Relaxed point defects in ZnCdSeS (Pmc21)

Each is one defect in a periodic cell, named by the atoms that it adds and removes. Nearby atoms may have rearranged, and its site needn't be the most stable one. Unless it was free, the lattice is the bulk crystal's, which may come from another functional.

Zn in place of one S atom (Cd16S15Se16Zn17, charge -1, atomic moments summing to 0.5 μB), relaxed in r2SCAN+rVV10:
64
Lattice="-8.1 0 6.6284 8.1 0 6.6284 0 14.113 0" pbc="T T T"
Zn 0.001 2.321 0
Cd 0.012 9.467 0.165
Zn 2.027 6.267 2.372
Se -0.02 2.151 2.452
Se -2.058 12.937 2.466
Se 2.032 12.887 2.464
S -0.077 9.689 2.681
S -1.631 5.791 2.776
Zn -2.033 1.104 3.328
Zn 2.036 1.076 3.255
Cd -3.864 4.685 3.312
Zn -4.04 11.777 3.325
Zn -0.034 11.88 3.334
Zn 4.085 11.869 3.345
Cd -1.963 8.194 3.473
Cd 2.024 8.5 3.478
Cd 0.61 4.455 3.673
Cd 3.464 4.467 3.676
Se -6.071 1.193 5.805
Se -1.999 1.206 5.785
Se 2.027 1.218 5.754
Se 6.069 1.209 5.783
S -4.032 4.481 5.834
S -6.086 8.3 5.834
Se -4.041 11.918 5.785
Se -0.004 11.938 5.787
Se 4.046 11.937 5.802
S -2.058 8.156 6.01
S 2.015 8.23 6.035
S 6.096 8.156 6.011
S -0.06 4.559 6.151
S 4.114 4.558 6.16
Cd -6.079 5.812 6.524
Zn -4.031 2.314 6.628
Zn -6.072 13.009 6.633
Zn -2.031 13.033 6.635
Zn 2.019 13.042 6.641
Zn 6.073 13.036 6.637
Zn 0.016 2.314 6.667
Zn 4.048 2.312 6.667
Cd 2.025 5.813 6.843
Cd -4.08 9.46 6.79
Cd -0.046 9.48 6.755
Cd 4.078 9.474 6.754
Cd -2.156 5.777 6.891
Cd 6.212 5.778 6.893
Se -4.017 2.159 9.073
Se 0.028 2.171 9.115
Se 4.04 2.178 9.109
Se -2.001 12.934 9.096
Se 2.024 12.885 9.105
S -0.089 9.561 9.284
S 4.135 9.558 9.28
S -3.976 9.683 9.305
S -2.405 5.791 9.403
S 2.033 5.91 9.377
Cd -0.167 4.684 9.93
Zn -2.006 1.105 9.951
Zn 2.039 1.073 9.986
Cd 2.023 8.38 9.964
Zn -0.016 11.778 9.963
Cd -2.089 8.194 10.103
Se -0.011 11.924 12.416
S -0.02 4.482 12.452

Zn in place of one S atom (Cd16S15Se16Zn17, charge -3, atomic moments summing to 0.5 μB), loosely relaxed in r2SCAN+rVV10:
64
Lattice="-8.1 0 6.6284 8.1 0 6.6284 0 14.113 0" pbc="T T T"
Zn 0.006 2.374 0.095
Cd 0.022 9.425 0.082
Se -0.046 2.162 2.541
Se -2.071 12.937 2.496
Se 2.03 12.967 2.511
S -0.088 9.728 2.603
S -2.274 5.928 2.704
Cd 2.044 8.31 2.828
Zn -0.019 11.882 3.349
Zn 4.082 11.896 3.349
Zn -2.052 1.101 3.384
Zn 2.033 1.175 3.371
Cd -0.09 4.762 3.355
Cd 4.146 4.767 3.393
Cd -1.984 8.295 3.445
Cd -4.241 4.686 3.614
Zn 2.024 5.938 3.633
S 2.022 8.159 5.687
Se -2.07 1.186 5.846
Se -4.063 11.919 5.789
Se -0.013 11.904 5.805
Se 4.065 11.904 5.812
Se -6.084 1.2 5.863
Se 2.017 1.197 5.856
Se 6.111 1.179 5.858
S -6.075 8.145 5.887
S -0.165 4.385 6.047
S 6.075 8.148 5.981
S -2.021 8.15 5.978
S 4.218 4.382 6.073
S -4.26 4.596 6.125
Cd 2.026 5.655 6.441
Zn 2.026 13.008 6.639
Zn -4.07 2.381 6.716
Cd -4.07 9.425 6.705
Cd 0.089 9.368 6.694
Cd 3.961 9.365 6.689
Zn -6.082 13.021 6.674
Zn -2.038 13.012 6.66
Zn 6.095 13 6.666
Zn 4.078 2.247 6.772
Zn -0.044 2.253 6.762
Cd -2.114 5.723 6.824
Cd 6.169 5.725 6.84
Cd -6.102 6.013 7.674
S 2.024 5.934 9.047
Se -1.971 12.948 9.123
Se 2.028 12.906 9.112
Se -3.999 2.177 9.16
Se 0.029 2.207 9.223
Se 4.014 2.206 9.226
S -0.004 9.572 9.24
S 4.058 9.582 9.236
S -3.943 9.744 9.223
S -1.786 5.929 9.319
Zn 0.016 11.755 9.942
Zn 4.04 11.766 9.949
Zn -2.001 1.109 10.025
Zn 2.019 1.063 10.037
Cd 2.03 8.261 10.022
Cd -2.066 8.291 10.075
Cd 0.18 4.687 10.228
Se 0.011 11.909 12.405
S 0.196 4.584 12.735

Zn in place of one Se atom (Cd16S16Se15Zn17, charge +2), loosely relaxed in r2SCAN+rVV10:
64
Lattice="-8.1 0 6.6284 8.1 0 6.6284 0 14.113 0" pbc="T T T"
Cd 0.001 9.457 0.136
Zn 0.003 1.097 2.141
Se -2.001 12.878 2.429
Se 1.999 12.878 2.427
S -2.084 5.938 2.639
S 2.085 5.937 2.639
S 0.001 9.56 2.658
Zn -0.001 11.736 3.371
Zn -2.383 0.905 3.459
Zn 2.394 0.899 3.462
Cd -4.062 4.652 3.51
Cd 4.063 4.652 3.51
Cd -2.063 8.356 3.459
Cd 2.064 8.356 3.459
Cd 0 5.14 3.635
Se -6.053 1.17 5.775
Se -2.02 1.184 5.801
Se 2.024 1.184 5.802
Se 6.055 1.168 5.774
Se -4.029 11.896 5.778
Se 0 11.902 5.788
Se 4.03 11.897 5.777
S -4.033 4.513 6.011
S 0.001 4.523 6.013
S 4.034 4.513 6.011
S -6.078 8.186 5.988
S -2.01 8.155 5.967
S 2.011 8.155 5.968
S 6.078 8.186 5.988
Zn -4.056 2.31 6.634
Zn 0.001 2.307 6.624
Zn 4.06 2.311 6.635
Zn -6.068 12.961 6.562
Zn -2.018 12.979 6.646
Zn 2.018 12.979 6.645
Zn 6.069 12.961 6.565
Cd -6.066 5.798 6.744
Cd 6.067 5.798 6.744
Cd -4.032 9.437 6.738
Cd 4.033 9.437 6.739
Cd 0 9.445 6.764
Cd -2.036 5.799 6.854
Cd 2.037 5.799 6.854
Se -4.008 2.218 9.087
Se 0.002 2.214 9.082
Se 4.011 2.218 9.089
Se -2.031 12.91 9.096
Se 2.031 12.91 9.095
S -4.025 9.596 9.258
S 0 9.599 9.28
S 4.025 9.596 9.258
S -2.022 5.924 9.356
S 2.023 5.924 9.356
Zn -1.983 1.078 9.92
Zn 1.987 1.077 9.922
Zn 0 11.8 9.945
Zn -4.012 11.772 9.965
Zn 4.012 11.772 9.966
Cd 0 4.648 10.116
Cd -2.009 8.337 10.106
Cd 2.009 8.336 10.106
Se 0 11.894 12.393
S 0 4.486 12.667
Zn 0 2.265 13.072

Zn in place of one Se atom (Cd16S16Se15Zn17, charge +4), relaxed in r2SCAN+rVV10:
64
Lattice="-8.1 0 6.6284 8.1 0 6.6284 0 14.113 0" pbc="T T T"
Zn -0.002 2.198 0.011
Cd -0.001 9.475 0.187
Se 2.024 12.784 2.448
Se -0.052 2.106 2.503
Se -2.034 12.831 2.515
S -2.221 5.997 2.598
Zn 2.023 0.993 2.72
S 2.027 5.828 2.703
S 0.008 9.543 2.696
Cd -0.283 4.616 3.037
Zn -0.012 11.747 3.341
Zn 4.059 11.747 3.33
Zn -2.059 0.964 3.352
Zn -4.037 11.736 3.388
Cd 2.027 8.332 3.487
Cd -2.064 8.395 3.461
Cd -4.015 4.546 3.595
Zn 2.022 4.858 4.736
Se -2.032 1.116 5.795
Se 6.081 1.108 5.782
Se -6.076 1.161 5.773
Se -4.036 11.889 5.815
Se -0.007 11.935 5.781
Se 4.056 11.936 5.779
S 0.102 4.518 5.89
S 3.944 4.521 5.891
S 2.025 8.093 6.004
S -2.015 8.255 5.958
S 6.07 8.253 5.958
S -3.948 4.468 6.115
S -6.076 8.141 6.143
Zn -4.051 2.216 6.636
Cd -6.076 5.71 6.591
Zn -6.079 12.934 6.6
Cd -1.979 5.927 6.702
Cd 6.035 5.922 6.699
Zn -2.037 12.936 6.714
Zn 6.081 12.935 6.723
Zn -0.431 2.503 6.822
Zn 4.487 2.505 6.822
Cd -4.048 9.471 6.812
Cd 0.024 9.468 6.765
Cd 4.028 9.468 6.762
Zn 2.027 12.464 6.859
Cd 2.025 5.97 7.287
Se -4.002 2.106 9.124
Se -0.014 2.162 9.128
Se 4.062 2.159 9.127
Se -2.021 12.825 9.131
S -1.828 5.996 9.228
Se 2.03 12.859 9.193
S -4.055 9.542 9.319
S 0.056 9.568 9.277
S 3.995 9.566 9.274
Cd -3.765 4.614 9.667
S 2.028 5.886 9.685
Zn 2.021 1.04 9.934
Zn -1.992 0.957 9.963
Zn -0.012 11.742 10.007
Cd -1.986 8.395 10.089
Cd -0.031 4.548 10.223
Cd 2.026 8.388 10.274
Se -0.021 11.892 12.431
S -0.097 4.455 12.743

Zn in place of one Se atom (Cd16S16Se15Zn17, charge -2), relaxed in r2SCAN+rVV10:
64
Lattice="-8.1 0 6.6284 8.1 0 6.6284 0 14.113 0" pbc="T T T"
Cd 0 9.47 0.152
Zn 0.014 1.733 2.12
Se -2.023 13.091 2.525
Se 2.02 13.092 2.525
S -0.001 9.633 2.677
S -1.821 5.796 2.757
S 1.822 5.796 2.757
Zn -2.03 1.775 3.347
Zn -3.945 11.808 3.311
Zn 3.942 11.811 3.31
Zn -0.002 11.9 3.264
Zn 2.041 1.782 3.354
Cd -3.989 4.717 3.408
Cd 3.991 4.719 3.408
Cd -1.98 8.215 3.408
Cd 1.98 8.215 3.408
Cd -0.004 3.806 3.644
Se -5.96 1.117 5.658
Se 5.964 1.116 5.659
Se -2.019 1.162 5.821
Se 2.022 1.162 5.821
Se -4.07 11.865 5.79
Se 0.001 11.893 5.759
Se 4.069 11.864 5.789
S -4.084 4.537 5.949
S 4.084 4.536 5.95
S -6.092 8.109 6.039
S 6.091 8.11 6.039
S -2.023 8.162 5.964
S 2.022 8.162 5.964
S 0 4.491 6.133
Zn -4.027 2.304 6.602
Zn 4.029 2.303 6.603
Zn -2.041 12.976 6.618
Zn 2.041 12.975 6.617
Zn 0.001 2.243 6.723
Cd 0 9.459 6.747
Zn -6.064 13.027 6.717
Zn 6.064 13.025 6.717
Cd -2.05 5.764 6.786
Cd 2.05 5.764 6.786
Cd -4.052 9.431 6.767
Cd 4.05 9.431 6.768
Cd -6.151 5.675 6.878
Cd 6.151 5.676 6.878
Se -3.874 2.286 9.033
Se 3.883 2.285 9.033
Se -2.05 12.812 9.077
Se 2.049 12.809 9.076
Se 0.006 2.108 9.156
S -2.02 5.956 9.317
S 2.023 5.953 9.317
S -4.084 9.56 9.302
S 0 9.567 9.296
S 4.083 9.558 9.303
Zn -2.04 0.997 9.883
Zn 2.049 0.993 9.883
Cd 0.001 4.597 10.045
Zn -0.001 11.789 9.974
Cd -2.039 8.337 10.146
Cd 2.039 8.335 10.145
Se 0 11.919 12.431
S 0 4.365 12.57
Zn 0 2.045 13.1

Zn in place of one Se atom (Cd16S16Se15Zn17, charge +3, atomic moments summing to 0.5 μB), loosely relaxed in r2SCAN+rVV10:
64
Lattice="-8.1 0 6.6284 8.1 0 6.6284 0 14.113 0" pbc="T T T"
Cd 0.008 9.434 0.149
Se -0.051 2.214 2.473
Se -2.03 12.882 2.54
Se 2.032 12.953 2.527
S -2.146 5.979 2.602
S 2.028 5.906 2.682
S 0.017 9.6 2.663
Zn 2.023 1.153 3.114
Cd -0.114 4.741 3.243
Zn -2.03 1.039 3.341
Zn 0.021 11.799 3.327
Zn 4.038 11.796 3.327
Cd -2.035 8.389 3.43
Zn -4.039 11.783 3.409
Cd -4.07 4.646 3.514
Cd 2.027 8.328 3.454
Zn 2.022 3.076 5.03
Se -2.082 1.113 5.795
Se 6.135 1.108 5.792
Se -6.076 1.161 5.767
Se -4.06 11.896 5.846
Se -0.015 11.954 5.783
Se 4.069 11.957 5.79
S 0.154 4.422 5.858
S 3.894 4.424 5.86
S -2.007 8.197 5.94
S 6.062 8.196 5.94
S -4.006 4.496 6.024
S -6.074 8.159 6
S 2.026 8.217 5.972
Zn -8.061 2.27 6.605
Zn -4.09 2.273 6.616
Cd -2.02 5.852 6.725
Cd 6.071 5.85 6.721
Zn -2.051 12.941 6.729
Zn 6.098 12.944 6.745
Zn -6.087 12.98 6.674
Cd -6.074 5.78 6.767
Cd -4.055 9.436 6.773
Cd -0.013 9.479 6.763
Cd 4.067 9.479 6.76
Zn -0.508 2.487 6.867
Zn 4.573 2.494 6.863
Cd 2.023 5.931 6.912
Zn 2.026 12.486 6.856
Se -4.005 2.217 9.103
Se 4.058 2.196 9.145
Se -0.015 2.195 9.156
S -1.904 5.98 9.233
Se -2.023 12.883 9.156
Se 2.021 12.882 9.196
S -4.063 9.598 9.286
S 0.021 9.61 9.278
S 4.031 9.614 9.274
S 2.028 5.935 9.375
Zn 2.02 1.067 9.935
Cd -3.932 4.74 9.877
Zn -2.031 1.037 9.967
Zn -0.022 11.777 10.042
Cd 0.024 4.649 10.139
Cd -2.014 8.389 10.059
Cd 2.028 8.364 10.129
Se -0.004 11.89 12.471
S -0.041 4.496 12.646

Zn in place of one Se atom (Cd16S16Se15Zn17, charge -1, atomic moments summing to 0.5 μB), relaxed in r2SCAN+rVV10:
64
Lattice="-8.1 0 6.6284 8.1 0 6.6284 0 14.113 0" pbc="T T T"
Cd -0.034 9.464 0.147
Zn -0.179 1.862 2.244
Se -2.157 12.792 2.473
Se 1.902 13.23 2.528
S 2.124 5.965 2.679
S -0.013 9.617 2.673
S -1.657 5.674 2.756
Zn -2.11 1.006 3.305
Zn -0.022 11.876 3.277
Zn 3.893 11.936 3.286
Cd -3.849 4.625 3.414
Cd 4.184 4.703 3.425
Cd -1.946 8.118 3.408
Zn -4.113 11.653 3.37
Zn 1.99 1.761 3.494
Cd 0.569 4.079 3.511
Cd 2.016 8.348 3.465
Se 5.994 1.136 5.699
Se -6.063 1.178 5.718
Se -2.048 1.166 5.792
Se -4.126 11.904 5.825
Se -0.039 11.899 5.756
Se 3.995 11.884 5.764
Se 2.018 1.172 5.893
S -4.037 4.521 5.945
S 0.014 4.489 6.007
S 4.104 4.514 5.966
S -6.121 8.149 5.997
S 6.045 8.132 6.026
S -2.06 8.172 5.952
S 1.988 8.159 5.992
Zn -4.063 2.299 6.599
Zn -2.063 12.993 6.625
Zn -0.026 2.277 6.689
Zn 4.058 2.295 6.664
Zn 1.984 12.965 6.653
Zn 6.005 13.001 6.654
Zn -6.144 13.057 6.705
Cd -6.079 5.734 6.803
Cd 2.049 5.744 6.775
Cd -2.008 5.774 6.756
Cd -4.089 9.443 6.759
Cd 4.014 9.448 6.777
Cd -0.042 9.459 6.753
Cd 6.141 5.722 6.883
Se -0.021 2.142 9.129
Se 4.004 2.169 9.098
Se -3.959 2.261 9.052
Se 2.008 12.831 9.108
Se -2.071 12.859 9.083
S 2.159 5.872 9.298
S -1.905 5.996 9.279
S 4.077 9.437 9.312
S -0.014 9.575 9.296
S -4.089 9.68 9.286
Zn -2.057 1.033 9.903
Zn 2.02 1.034 9.908
Cd 0.088 4.62 10.026
Zn -0.034 11.794 9.979
Cd 1.991 8.259 10.1
Cd -2.079 8.376 10.132
Se -0.047 11.915 12.432
S 0.021 4.484 12.544
Zn -0.043 2.233 13.156

Se in place of one Zn atom (Cd32S32Se33Zn31, charge +2), relaxed in r2SCAN+rVV10:
128
Lattice="-8.1 0 -13.2568 -8.1 0 13.2568 -8.1 14.113 0" pbc="T T T"
Se -8.2 2.238 -10.833
Se -14.175 12.821 -10.833
S -10.145 5.926 -10.595
S -12.169 9.602 -10.599
Zn -10.222 1.027 -9.874
Zn -16.292 11.764 -9.869
Cd -12.161 4.639 -9.792
Cd -14.173 8.307 -9.768
Se -10.142 1.186 -7.45
Se -16.206 11.922 -7.452
Se -12.142 11.924 -7.45
Se -6.074 1.218 -7.299
S -12.148 4.515 -7.275
S -8.098 4.529 -7.265
S -14.175 8.185 -7.259
S -10.121 8.19 -7.274
Zn -12.172 2.309 -6.605
Zn -8.199 2.351 -6.57
Zn -14.174 12.933 -6.571
Zn -18.244 13.002 -6.594
Cd -14.174 5.784 -6.468
Cd -10.145 5.804 -6.46
Cd -16.204 9.452 -6.479
Cd -12.147 9.454 -6.479
Se -12.146 2.189 -4.153
Se -8.101 2.187 -4.147
Se -4.05 2.186 -4.147
Se -18.225 12.906 -4.148
Se -14.175 12.91 -4.14
Se -10.124 12.906 -4.148
S -14.174 5.93 -3.95
S -16.2 9.596 -3.964
S -12.15 9.597 -3.965
S -8.101 9.591 -3.964
S -10.124 5.925 -3.948
S -6.073 5.924 -3.937
Zn -14.175 1.084 -3.353
Zn -10.132 1.082 -3.313
Zn -6.075 1.09 -3.296
Zn -20.251 11.802 -3.314
Zn -16.206 11.803 -3.295
Zn -12.143 11.804 -3.296
Cd -16.195 4.64 -3.195
Cd -12.151 4.64 -3.194
Cd -8.101 4.645 -3.176
Cd -18.223 8.327 -3.159
Cd -14.174 8.329 -3.162
Cd -10.126 8.328 -3.16
Se -14.176 1.195 -0.863
Se -10.118 1.19 -0.845
Se -6.075 1.196 -0.841
Se -2.032 1.19 -0.845
Se -20.236 11.914 -0.846
Se -16.198 11.924 -0.843
Se -12.15 11.925 -0.843
Se -8.112 11.915 -0.845
S -16.2 4.524 -0.652
S -12.149 4.523 -0.651
S -8.098 4.507 -0.653
S -4.051 4.506 -0.652
S -18.217 8.188 -0.639
S -14.175 8.194 -0.643
S -10.134 8.188 -0.639
S -6.075 8.18 -0.64
Zn -16.207 2.305 -0.11
Zn -12.143 2.304 -0.111
Zn -22.273 13.004 -0.116
Zn -8.093 2.301 0.007
Zn -4.056 2.3 0.007
Zn -18.215 13.011 0
Zn -14.174 13.014 0.01
Zn -10.132 13.011 0.001
Cd -18.238 5.792 0.136
Cd -14.174 5.805 0.128
Cd -10.111 5.793 0.135
Cd -6.075 5.781 0.147
Cd -20.248 9.456 0.124
Cd -16.197 9.48 0.134
Cd -12.154 9.481 0.134
Cd -8.103 9.455 0.122
Se -12.054 2.236 2.427
Se -8.098 2.194 2.467
Se -4.052 2.193 2.468
Se -18.216 12.904 2.468
Se -14.175 12.91 2.469
Se -10.135 12.903 2.469
S -14.175 5.932 2.657
S -10.103 5.924 2.662
S -6.073 5.924 2.67
S -16.207 9.593 2.661
S -12.144 9.591 2.661
S -8.082 9.599 2.656
Se -14.173 1.102 3.322
Zn -6.075 1.074 3.336
Zn -16.182 11.798 3.34
Zn -12.169 11.796 3.341
Zn -10.026 1.028 3.382
Zn -20.161 11.77 3.388
Cd -8.084 4.639 3.465
Cd -16.208 4.747 3.497
Cd -12.142 4.75 3.497
Cd -18.229 8.333 3.471
Cd -14.175 8.347 3.476
Cd -10.122 8.331 3.471
Se -10.108 1.188 5.806
Se -6.075 1.192 5.788
Se -16.198 11.918 5.788
Se -12.151 11.917 5.789
S -12.151 4.529 5.991
S -8.101 4.516 5.983
S -14.175 8.185 5.988
S -10.129 8.189 5.983
Zn -14.174 13.011 6.639
Zn -8.077 2.31 6.651
Zn -12.05 2.352 6.687
Zn -18.203 13.004 6.664
Cd -14.175 5.808 6.817
Cd -10.105 5.803 6.798
Cd -16.198 9.475 6.77
Cd -12.153 9.475 6.771
Se -8.105 2.189 9.103
Se -14.175 12.903 9.099
S -10.124 5.925 9.31
S -12.148 9.591 9.293
Zn -10.118 1.082 9.944
Zn -16.197 11.802 9.944
Cd -12.145 4.643 10.082
Cd -14.174 8.33 10.097

One Cd vacancy (Cd31S32Se32Zn32, charge -2), relaxed in r2SCAN+rVV10:
127
Lattice="-8.1 0 -13.2568 -8.1 0 13.2568 -8.1 14.113 0" pbc="T T T"
Se -14.176 12.935 -10.776
Se -8.1 2.425 -10.713
S -12.125 9.592 -10.579
S -9.894 5.82 -10.482
Zn -10.011 1.176 -9.983
Zn -16.2 11.828 -9.934
Cd -11.997 4.708 -9.842
Cd -14.161 8.324 -9.801
Se -10.112 1.21 -7.481
Se -6.091 1.21 -7.481
S -8.101 4.504 -7.503
Se -16.2 11.938 -7.467
Se -12.155 11.926 -7.468
S -12.143 4.517 -7.29
S -14.182 8.193 -7.271
S -10.136 8.165 -7.272
Zn -12.133 2.305 -6.636
Zn -8.101 2.421 -6.646
Zn -18.225 13.057 -6.623
Zn -14.174 13.057 -6.622
Cd -10.014 5.71 -6.54
Cd -14.153 5.778 -6.491
Cd -16.201 9.488 -6.491
Cd -12.133 9.465 -6.503
Se -12.151 2.192 -4.162
Se -8.102 2.196 -4.16
Se -4.052 2.191 -4.162
Se -18.224 12.915 -4.15
Se -14.177 12.915 -4.149
Se -10.126 12.916 -4.149
S -14.178 5.927 -3.968
S -10.129 5.918 -3.98
S -6.071 5.918 -3.98
S -16.201 9.592 -3.956
S -12.154 9.594 -3.961
S -8.101 9.592 -3.981
Zn -14.173 1.103 -3.287
Zn -10.12 1.105 -3.301
Zn -6.082 1.105 -3.302
Zn -20.248 11.81 -3.293
Zn -16.2 11.811 -3.289
Zn -12.151 11.81 -3.292
Cd -16.199 4.636 -3.162
Cd -12.15 4.641 -3.167
Cd -8.099 4.642 -3.186
Cd -10.122 8.307 -3.169
Cd -18.226 8.314 -3.132
Cd -14.174 8.314 -3.132
Se -14.186 1.208 -0.833
Se -10.13 1.203 -0.836
Se -6.073 1.201 -0.837
Se -2.017 1.208 -0.833
Se -20.251 11.917 -0.834
Se -16.2 11.91 -0.829
Se -12.149 11.917 -0.833
Se -8.1 11.927 -0.841
S -16.201 4.498 -0.671
S -12.182 4.527 -0.64
S -8.101 4.527 -0.644
S -4.02 4.528 -0.641
S -18.223 8.153 -0.618
S -14.179 8.152 -0.618
S -10.128 8.185 -0.636
S -6.074 8.185 -0.637
Zn -12.162 2.309 0.04
Zn -8.101 2.305 0.017
Zn -4.041 2.309 0.039
Zn -22.274 13.036 0.022
Zn -18.224 13.021 0.018
Zn -14.175 13.02 0.019
Zn -10.125 13.036 0.023
Zn -16.202 2.306 0.15
Cd -8.101 9.479 0.139
Cd -10.148 5.775 0.173
Cd -6.054 5.775 0.172
Cd -16.201 9.45 0.17
Cd -20.234 9.464 0.152
Cd -12.17 9.463 0.152
Cd -18.177 5.75 0.321
Cd -14.225 5.749 0.323
Se -12.166 2.21 2.487
Se -8.102 2.19 2.475
Se -4.038 2.21 2.486
Se -18.222 12.919 2.481
Se -14.178 12.919 2.481
Se -10.125 12.935 2.481
S -10.153 5.912 2.693
S -6.046 5.913 2.693
S -16.2 9.582 2.689
S -12.176 9.591 2.677
S -8.1 9.599 2.667
S -14.407 5.817 2.777
Zn -10.151 1.113 3.316
Zn -6.052 1.113 3.316
Zn -14.291 1.175 3.274
Zn -20.256 11.814 3.324
Zn -16.2 11.791 3.325
Zn -12.143 11.813 3.324
Cd -8.098 4.646 3.44
Cd -12.302 4.708 3.416
Cd -18.216 8.185 3.42
Cd -14.183 8.183 3.42
Cd -10.139 8.324 3.455
Se -10.127 1.195 5.784
Se -6.076 1.195 5.784
Se -16.2 11.918 5.787
Se -12.145 11.926 5.789
S -12.159 4.517 5.968
S -8.101 4.518 5.974
S -14.166 8.165 5.986
S -10.12 8.192 5.985
Zn -12.17 2.304 6.621
Zn -8.101 2.299 6.637
Zn -18.224 13.017 6.638
Zn -14.175 13.017 6.638
Cd -14.289 5.71 6.718
Cd -16.201 9.438 6.722
Cd -10.148 5.778 6.766
Cd -12.169 9.465 6.754
Se -8.101 2.185 9.093
Se -14.175 12.916 9.108
S -10.122 5.927 9.289
S -12.147 9.594 9.295
Zn -10.128 1.104 9.969
Zn -16.2 11.804 9.958
Cd -12.149 4.641 10.089
Cd -14.178 8.307 10.087
